Relaxed structures: Fr6Te2SeS

In Fr6Te2SeS, every Fr atom was replaced by Rb or Cs. Each began in the structure of Fr6Te2SeS, and the atoms and the lattice relaxed within its symmetry.

Fr6Te2SeS (P3), relaxed in TM (VASP):
{"group": "P3", "cell": {"a": 9.63, "c": 5.968}, "sites": [["Fr", "3d", 0.0894, 0.3852, 0.5079], ["Fr", "3d", 0.3662, 0.2764, 0.9917], ["S", "1a", 0, 0, 0.6916], ["Se", "1a", 0, 0, 0.3102], ["Te", "1b", "1/3", "2/3", 0.0086], ["Te", "1c", "2/3", "1/3", 0.491]]}

Rb6Te2SeS (P3), relaxed in r2SCAN (our DFT code):
{"group": "P3", "cell": {"a": 9.162, "c": 5.732}, "sites": [["Rb", "3d", 0.0893, 0.3806, 0.5062], ["Rb", "3d", 0.3635, 0.2734, 0.9935], ["S", "1a", 0, 0, 0.6992], ["Se", "1a", 0, 0, 0.3016], ["Te", "1b", "1/3", "2/3", 0.005], ["Te", "1c", "2/3", "1/3", 0.4952]]}

Rb6Te2SeS (P3), relaxed in TM (VASP):
{"group": "P3", "cell": {"a": 9.044, "c": 5.686}, "sites": [["Rb", "3d", 0.0928, 0.3822, 0.5071], ["Rb", "3d", 0.3653, 0.2714, 0.9925], ["S", "1a", 0, 0, 0.7011], ["Se", "1a", 0, 0, 0.2999], ["Te", "1b", "1/3", "2/3", 0.0064], ["Te", "1c", "2/3", "1/3", 0.4936]]}

Cs6Te2SeS (P3), relaxed in r2SCAN (our DFT code):
{"group": "P3", "cell": {"a": 9.619, "c": 5.972}, "sites": [["Cs", "3d", 0.0875, 0.3818, 0.5073], ["Cs", "3d", 0.3635, 0.2754, 0.9925], ["S", "1a", 0, 0, 0.6904], ["Se", "1a", 0, 0, 0.3104], ["Te", "1b", "1/3", "2/3", 0.0072], ["Te", "1c", "2/3", "1/3", 0.4928]]}

Cs6Te2SeS (P3), relaxed in TM (VASP):
{"group": "P3", "cell": {"a": 9.497, "c": 5.878}, "sites": [["Cs", "3d", 0.0883, 0.3825, 0.508], ["Cs", "3d", 0.3653, 0.2764, 0.9917], ["S", "1a", 0, 0, 0.694], ["Se", "1a", 0, 0, 0.3071], ["Te", "1b", "1/3", "2/3", 0.0083], ["Te", "1c", "2/3", "1/3", 0.4915]]}

Cs6Te2SeS (P3), held on the lattice of Fr6Te2SeS, relaxed in r2SCAN (our DFT code):
{"group": "P3", "cell": {"a": 9.793, "c": 6.079}, "sites": [["Cs", "3d", 0.0853, 0.3794, 0.5062], ["Cs", "3d", 0.3609, 0.2752, 0.9934], ["S", "1a", 0, 0, 0.6876], ["Se", "1a", 0, 0, 0.3135], ["Te", "1b", "1/3", "2/3", 0.0056], ["Te", "1c", "2/3", "1/3", 0.4945]]}

Cs6Te2SeS (P3), held on the lattice of Fr6Te2SeS, relaxed in TM (VASP):
{"group": "P3", "cell": {"a": 9.628, "c": 5.969}, "sites": [["Cs", "3d", 0.089, 0.3815, 0.5076], ["Cs", "3d", 0.3635, 0.274, 0.9921], ["S", "1a", 0, 0, 0.6913], ["Se", "1a", 0, 0, 0.3097], ["Te", "1b", "1/3", "2/3", 0.0075], ["Te", "1c", "2/3", "1/3", 0.4925]]}
